Relaxed surfaces of ReW2Si6 (Fmmm)

Miller indices refer to the conventional cell with roughly a = 4.5 Å, b = 13.6 Å, c = 7.8 Å. A slab's termination, or an adsorbate's site, needn't be the most stable one. Unless it was free, the lattice is the bulk crystal's, which may come from another functional.

A (010) slab (2 Re, 12 Si and 4 W atoms), relaxed in r2SCAN with the first 6 atoms held:
18
Lattice="4.5059 0 0 -2.2363 3.9118 0 0 0 26.0581" pbc="T T F"
W 0 0 11.907
Si 2.259 1.304 11.888
Si 0.011 2.608 11.888
Si 3.391 0.647 14.151
Re 1.135 1.956 14.151
Si -1.121 3.265 14.151
Si 2.223 1.325 7.289
Si 0.047 2.587 7.289
Re 0 0 7.537
Si 3.391 0.647 9.594
Si -1.122 3.265 9.594
W 1.135 1.956 9.662
W 0 0 16.343
Si 2.253 1.307 16.456
Si 0.017 2.605 16.456
W 1.135 1.956 18.554
Si 3.424 0.628 18.749
Si -1.154 3.284 18.749

A (010) slab (2 Re, 12 Si and 4 W atoms), relaxed in r2SCAN:
18
Lattice="4.5059 0 0 -2.2363 3.9118 0 0 0 26.0474" pbc="T T F"
Si 2.214 1.33 7.278
Si 0.056 2.582 7.278
W 0 0 7.514
Si 3.392 0.646 9.601
Si -1.122 3.265 9.601
Re 1.135 1.956 9.697
W 0 0 11.887
Si 2.252 1.308 11.888
Si 0.018 2.604 11.888
Si 3.389 0.648 14.16
W 1.135 1.956 14.16
Si -1.12 3.264 14.16
Re 0 0 16.351
Si 2.249 1.309 16.446
Si 0.021 2.602 16.446
W 1.135 1.956 18.534
Si 3.427 0.626 18.77
Si -1.157 3.286 18.77

A (131) slab (4 Re, 24 Si and 8 W atoms), relaxed in r2SCAN:
36
Lattice="4.5059 0 0 1.1015 8.9675 0 0 0 25.5943" pbc="T T F"
Si 4.59 5.153 7.438
Si 1.215 2.163 7.456
Si 3.463 8.157 7.461
W 2.297 4.272 8.422
Re 3.421 1.29 8.491
W 1.163 7.293 8.45
Si 1.149 0.443 9.308
Si 4.526 3.419 9.298
Si 3.397 6.404 9.287
Si 2.29 2.573 10.303
Si 1.153 5.56 10.289
Si 4.523 8.554 10.306
W 4.545 1.703 11.339
W 3.408 4.723 11.349
Re 2.269 7.697 11.351
Si 2.286 0.864 12.303
Si 1.15 3.852 12.295
Si 4.518 6.839 12.301
Si 0.051 0.014 13.299
Si 3.422 3.003 13.292
Si 2.291 5.995 13.293
Re 4.54 5.136 14.243
W 3.401 8.11 14.245
W 1.162 2.163 14.256
Si 3.417 1.293 15.292
Si 2.286 4.28 15.288
Si 1.15 7.273 15.306
Si 1.181 0.447 16.296
Si 4.558 3.423 16.286
Si 3.412 6.43 16.307
Re 2.287 2.576 17.104
W 1.14 5.541 17.144
W 4.512 8.562 17.172
Si 4.492 1.704 18.138
Si 3.345 4.677 18.133
Si 2.219 7.681 18.156

A (151) slab (5 Re, 30 Si and 10 W atoms), relaxed in r2SCAN with the first 15 atoms held:
45
Lattice="4.5059 0 0 -1.1681 11.9007 0 0 0 26.6291" pbc="T T F"
Si 3.391 3.333 11.828
Si -0.011 7.297 11.833
W 1.101 11.271 11.844
Re 1.135 2.257 12.574
Si 2.247 6.225 12.576
Si 3.36 10.189 12.572
Si 3.385 1.181 13.32
W 0 5.143 13.304
Si 1.113 9.118 13.315
Si 1.155 0.118 14.057
Si 2.259 4.082 14.062
W 3.371 8.057 14.073
Si 0.011 3.011 14.805
Si 1.124 6.975 14.801
Re 2.236 10.943 14.803
Si 3.449 9.597 7.49
Si 3.468 0.715 8.168
Re 1.183 8.683 8.334
Si 3.375 7.534 8.847
Si 2.323 3.61 8.928
W -0.001 11.551 8.93
Si 1.15 6.575 9.565
Si 2.244 10.491 9.551
W 0.026 2.599 9.685
Si 2.263 1.5 10.274
Si -0.017 9.436 10.332
Re 3.334 5.509 10.428
Si 0.014 0.445 11.038
Si 1.097 4.438 11.018
W 2.248 8.356 11.144
W 2.266 1.92 15.484
Si 3.413 5.875 15.618
Si -0.015 9.851 15.578
Si 0.016 0.853 16.299
W 1.162 4.812 16.274
Si 2.258 8.796 16.323
Re -0.002 7.733 16.912
Si 3.352 3.702 17.077
Si 1.071 11.7 17.087
Si 2.201 6.699 17.677
W 3.324 10.64 17.67
Si 1.123 2.699 17.761
W 3.322 1.554 18.397
Si 1.032 9.56 18.427
Si 1.063 0.692 19.207
